Relaxed structures: Fm-3m CaO(100) on I4/mcm Ba3SiO5(110)

5 cells of CaO(100) on 1 of Ba3SiO5(110), with [031] along [1-11]; the film is strained by +4.9% and −4.3% in the plane and +0.0% along its normal. The learned potential PET-MAD placed the film on the substrate, for up to three pairs of terminations. DFT then relaxed up to 6 Å on each side of the interface, with the rest of the substrate held and the rest of the film rigid, and the same atoms of each slab alone.

The strained slab of Fm-3m CaO(100) alone (40 Ca and 40 O atoms), relaxed in r2SCAN+rVV10:
80
Lattice="7.6082 0 0 -0.6962 7.5763 0 0 0 30.24" pbc="T T F"
Ca 2.637 0.386 6.788
O 0.283 1.144 6.809
Ca 5.541 1.901 6.788
O 3.187 2.659 6.809
Ca 0.837 3.417 6.788
O 6.091 4.175 6.809
Ca 3.741 4.932 6.788
O 1.387 5.69 6.809
Ca 6.645 6.447 6.788
O 4.291 7.205 6.809
O 2.635 0.387 9.132
Ca 0.284 1.144 9.142
O 5.54 1.902 9.132
Ca 3.188 2.659 9.142
O 0.835 3.417 9.132
Ca 6.092 4.175 9.142
O 3.739 4.932 9.132
Ca 1.388 5.69 9.142
O 6.643 6.448 9.132
Ca 4.292 7.205 9.142
Ca 2.636 0.387 11.525
O 0.283 1.145 11.525
Ca 5.54 1.902 11.525
O 3.187 2.66 11.525
Ca 0.835 3.418 11.525
O 6.092 4.175 11.525
Ca 3.74 4.933 11.525
O 1.387 5.691 11.525
Ca 6.644 6.448 11.525
O 4.291 7.206 11.525
O 2.636 0.387 13.922
Ca 0.283 1.145 13.922
O 5.54 1.902 13.922
Ca 3.187 2.66 13.922
O 0.835 3.418 13.922
Ca 6.092 4.175 13.922
O 3.74 4.933 13.922
Ca 1.387 5.691 13.922
O 6.644 6.448 13.922
Ca 4.291 7.206 13.922
Ca 2.636 0.387 16.319
O 0.283 1.145 16.319
Ca 5.54 1.902 16.319
O 3.187 2.66 16.319
Ca 0.835 3.418 16.319
O 6.092 4.175 16.319
Ca 3.74 4.933 16.319
O 1.387 5.691 16.319
Ca 6.644 6.448 16.319
O 4.291 7.206 16.319
O 2.636 0.387 18.716
Ca 0.283 1.145 18.716
O 5.54 1.902 18.716
Ca 3.187 2.66 18.716
O 0.835 3.418 18.716
Ca 6.092 4.175 18.716
O 3.74 4.933 18.716
Ca 1.387 5.691 18.716
O 6.644 6.448 18.716
Ca 4.291 7.206 18.716
Ca 2.64 0.385 21.102
O 0.281 1.145 21.092
Ca 5.544 1.901 21.102
O 3.185 2.66 21.092
Ca 0.839 3.416 21.102
O 6.089 4.176 21.092
Ca 3.743 4.931 21.102
O 1.385 5.691 21.092
Ca 6.647 6.446 21.102
O 4.289 7.206 21.092
O 2.635 0.385 23.43
O 5.539 1.9 23.43
O 0.835 3.416 23.43
O 3.739 4.931 23.43
O 6.643 6.446 23.43
Ca 0.286 1.142 23.462
Ca 3.19 2.657 23.462
Ca 6.094 4.172 23.462
Ca 1.39 5.687 23.462
Ca 4.294 7.203 23.462

The interface (24 Ba, 40 Ca, 80 O and 8 Si atoms), relaxed in r2SCAN+rVV10:
152
Lattice="7.6082 0 0 -0.6962 7.5763 0 0 0 51.84" pbc="T T F"
Ba 1.722 1.895 6.517
O 6.518 4.481 6.933
O 3.862 6.892 6.932
Si 3.742 0.054 8.101
O 3.803 1.718 8.062
O 7.258 2.069 8.057
Si -0.288 3.734 8.106
O 1.365 3.944 8.07
Ba 4.003 4.388 8.069
Ba 6.361 6.976 8.064
O 1.393 7.417 8.056
O 6.668 4.319 9.51
O 3.689 7.037 9.507
Ba 1.728 1.893 10.074
Ba 5.532 1.896 10.693
O 3.5 3.836 10.655
Ba 1.38 5.682 10.69
O 6.867 7.53 10.653
Ba 5.183 5.685 11.406
O 3.077 0.663 11.996
O 0.379 3.125 11.996
Si 3.804 0 13.31
O 5.416 0.307 13.31
Ba 0.471 0.517 13.31
Ba 2.984 3.271 13.31
O 5.648 3.481 13.31
Si -0.348 3.788 13.31
O -0.19 5.422 13.31
O 2.949 5.943 13.31
O 3.077 0.663 14.624
O 0.379 3.125 14.624
Ba 5.184 5.682 15.174
O 0 0 15.874
Ba 5.532 1.894 15.874
O 3.456 3.788 15.874
Ba 1.38 5.682 15.874
Ba 1.728 1.894 16.574
O 6.533 4.451 17.124
O 3.835 6.913 17.124
Si 3.804 0 18.438
O 3.963 1.633 18.438
O 7.101 2.155 18.438
Si -0.348 3.788 18.438
O 1.264 4.096 18.438
Ba 3.927 4.305 18.438
Ba 6.44 7.059 18.438
O 1.496 7.269 18.438
O 6.533 4.451 19.752
O 3.835 6.913 19.752
Ba 1.728 1.894 20.302
O 0.036 0.008 21.018
Ba 5.487 1.893 21.008
O 3.389 3.793 21.03
Ba 1.391 5.647 20.967
Ba 5.152 5.66 21.716
O 3.122 0.837 22.304
O 0.415 2.964 22.375
O 5.575 3.439 23.442
O -0.218 5.367 23.38
O 2.881 6.009 23.37
Si 3.88 0.031 23.512
O 5.501 0.265 23.46
Ba 0.518 0.46 23.488
Si 7.189 3.748 23.534
Ba 2.907 3.314 23.743
O 3.294 0.636 24.922
O 0.097 3.279 25.015
Ba 5.487 5.165 25.693
Ba 1.361 5.97 25.771
Ba 5.737 1.467 25.901
O 6.626 7.295 26.153
O 3.274 4.612 26.277
O 4.752 0.204 28.509
O 5.891 4.66 28.479
Ca 3.499 5.322 28.501
Ca 6.446 7.022 28.499
Ca 2.419 0.906 28.609
Ca 0.661 3.845 28.628
O 1.19 6.168 28.551
O -0.04 1.707 28.707
O 2.963 3.076 28.846
Ca 5.256 2.459 28.853
Ca 4.764 0.093 30.969
O 2.413 0.853 30.98
Ca 0.064 1.628 31.012
O 0.586 3.927 30.986
Ca 5.868 4.714 30.993
O 3.529 5.431 30.985
Ca 1.167 6.181 30.96
O 6.413 6.944 30.973
O 5.313 2.409 31.058
Ca 2.934 3.163 31.062
O 4.76 0.126 33.385
Ca 2.408 0.883 33.385
O 0.056 1.641 33.385
Ca 5.312 2.398 33.385
O 2.96 3.156 33.385
Ca 0.608 3.914 33.385
O 5.864 4.671 33.385
Ca 3.512 5.429 33.385
O 1.16 6.187 33.385
Ca 6.416 6.944 33.385
Ca 4.76 0.126 35.782
O 2.408 0.883 35.782
Ca 0.056 1.641 35.782
O 5.312 2.398 35.782
Ca 2.96 3.156 35.782
O 0.608 3.914 35.782
Ca 5.864 4.671 35.782
O 3.512 5.429 35.782
Ca 1.16 6.187 35.782
O 6.416 6.944 35.782
O 4.76 0.126 38.179
Ca 2.408 0.883 38.179
O 0.056 1.641 38.179
Ca 5.312 2.398 38.179
O 2.96 3.156 38.179
Ca 0.608 3.914 38.179
O 5.864 4.671 38.179
Ca 3.512 5.429 38.179
O 1.16 6.187 38.179
Ca 6.416 6.944 38.179
Ca 4.76 0.126 40.576
O 2.408 0.883 40.576
Ca 0.056 1.641 40.576
O 5.312 2.398 40.576
Ca 2.96 3.156 40.576
O 0.608 3.914 40.576
Ca 5.864 4.671 40.576
O 3.512 5.429 40.576
Ca 1.16 6.187 40.576
O 6.416 6.944 40.576
O 4.758 0.126 42.952
Ca 2.412 0.881 42.962
O 0.054 1.641 42.952
Ca 5.316 2.397 42.962
O 2.958 3.157 42.952
Ca 0.612 3.912 42.962
O 5.862 4.672 42.952
Ca 3.516 5.427 42.962
O 1.158 6.187 42.952
Ca 6.42 6.942 42.962
Ca 4.763 0.122 45.322
O 2.408 0.881 45.29
Ca 0.059 1.638 45.322
O 5.312 2.396 45.29
Ca 2.963 3.153 45.322
O 0.608 3.912 45.29
Ca 5.867 4.668 45.322
O 3.512 5.427 45.29
Ca 1.163 6.184 45.322
O 6.416 6.942 45.29

The interface (24 Ba, 40 Ca, 80 O and 8 Si atoms), relaxed in r2SCAN+rVV10:
152
Lattice="7.6082 0 0 -0.6962 7.5763 0 0 0 53.76" pbc="T T F"
O -0.023 0.604 7.305
Ba 5.591 1.743 7.483
Ba 1.767 1.782 7.912
O 6.285 4.064 8.499
O 3.814 7.181 8.454
O 1.196 3.895 9.627
Ba 6.555 6.837 9.57
Si 3.809 0.111 9.827
Si 7.189 3.6 9.776
Ba 3.792 4.44 9.824
O 3.932 1.762 9.88
O 7.095 1.96 9.929
O 1.499 7.402 9.877
O 6.564 4.377 11.085
O 3.868 6.948 11.077
Ba 1.687 1.885 11.673
Ba 5.557 1.844 12.305
O 3.416 3.888 12.287
Ba 1.328 5.705 12.393
O 6.917 7.499 12.373
Ba 5.184 5.682 13.063
O 3.077 0.663 13.614
O 0.379 3.125 13.614
Si 3.804 0 14.927
O 5.416 0.307 14.927
Ba 0.471 0.517 14.927
Ba 2.984 3.271 14.927
O 5.648 3.481 14.927
Si -0.348 3.788 14.927
O -0.19 5.422 14.927
O 2.949 5.943 14.927
O 3.077 0.663 16.241
O 0.379 3.125 16.241
Ba 5.184 5.682 16.791
O 0 0 17.491
Ba 5.532 1.894 17.491
O 3.456 3.788 17.491
Ba 1.38 5.682 17.491
Ba 1.728 1.894 18.191
O 6.533 4.451 18.741
O 3.835 6.913 18.741
Si 3.804 0 20.055
O 3.963 1.633 20.055
O 7.101 2.155 20.055
Si -0.348 3.788 20.055
O 1.264 4.096 20.055
Ba 3.927 4.305 20.055
Ba 6.44 7.059 20.055
O 1.496 7.269 20.055
O 6.533 4.451 21.369
O 3.835 6.913 21.369
Ba 1.728 1.894 21.919
Ba 5.46 1.878 22.523
O 3.417 3.75 22.574
O 7.556 0.147 22.707
Ba 1.424 5.625 22.711
Ba 5.147 5.7 23.298
O 3.081 0.57 23.833
O 0.697 3.124 24.278
O 5.702 3.515 24.725
O -0.245 5.514 25.095
O 2.962 5.807 25.052
Ba 0.322 0.643 25.181
Si 7.204 3.87 25.229
Si 3.038 7.446 25.17
O 5.331 0.22 25.281
Ba 3.255 3.015 25.289
O 2.826 0.387 26.433
O -0.252 3.517 26.825
Ba 5.325 5.61 27.036
Ba 1.542 5.503 27.314
O 3.534 4.208 27.525
Ca 6.759 2.939 29.396
Ca 2.32 1.427 29.584
O 0.053 0.679 29.708
O 5.721 5.309 29.657
O 2.476 6.761 29.741
O 1.232 3.832 29.802
Ca 3.545 4.341 29.771
Ca 5.386 0.003 29.858
O 4.534 2.145 29.862
Ca 0.255 6.05 30.021
Ca 0.033 0.773 32.129
O 2.257 1.447 32.078
Ca 4.486 2.218 32.138
Ca 1.285 3.693 32.113
Ca 2.532 6.758 32.148
O 4.749 7.496 32.131
O 6.689 2.981 32.152
O 3.508 4.485 32.156
Ca 5.702 5.2 32.157
O 0.293 6.028 32.198
O 0.043 0.699 34.524
Ca 2.256 1.456 34.524
O 4.469 2.214 34.524
Ca 6.682 2.971 34.524
O 1.286 3.729 34.524
Ca 3.499 4.487 34.524
O 5.712 5.244 34.524
Ca 0.317 6.002 34.524
O 2.529 6.76 34.524
Ca 4.742 7.517 34.524
Ca 0.043 0.699 36.921
O 2.256 1.456 36.921
Ca 4.469 2.214 36.921
O 6.682 2.971 36.921
Ca 1.286 3.729 36.921
O 3.499 4.487 36.921
Ca 5.712 5.244 36.921
O 0.317 6.002 36.921
Ca 2.529 6.76 36.921
O 4.742 7.517 36.921
O 0.043 0.699 39.318
Ca 2.256 1.456 39.318
O 4.469 2.214 39.318
Ca 6.682 2.971 39.318
O 1.286 3.729 39.318
Ca 3.499 4.487 39.318
O 5.712 5.244 39.318
Ca 0.317 6.002 39.318
O 2.529 6.76 39.318
Ca 4.742 7.517 39.318
Ca 0.043 0.699 41.715
O 2.256 1.456 41.715
Ca 4.469 2.214 41.715
O 6.682 2.971 41.715
Ca 1.286 3.729 41.715
O 3.499 4.487 41.715
Ca 5.712 5.244 41.715
O 0.317 6.002 41.715
Ca 2.529 6.76 41.715
O 4.742 7.517 41.715
O 0.044 0.696 44.091
Ca 2.254 1.46 44.101
O 4.47 2.211 44.091
Ca 6.679 2.975 44.101
O 1.287 3.727 44.091
Ca 3.497 4.49 44.101
O 5.713 5.242 44.091
Ca 0.314 6.006 44.101
O 2.53 6.757 44.091
Ca 4.74 7.521 44.101
O 2.254 1.456 46.428
O 6.68 2.971 46.428
O 3.497 4.486 46.428
O 0.315 6.001 46.428
O 4.74 7.516 46.428
Ca 0.04 0.701 46.461
Ca 4.465 2.216 46.461
Ca 1.283 3.731 46.461
Ca 5.709 5.246 46.461
Ca 2.526 6.762 46.461
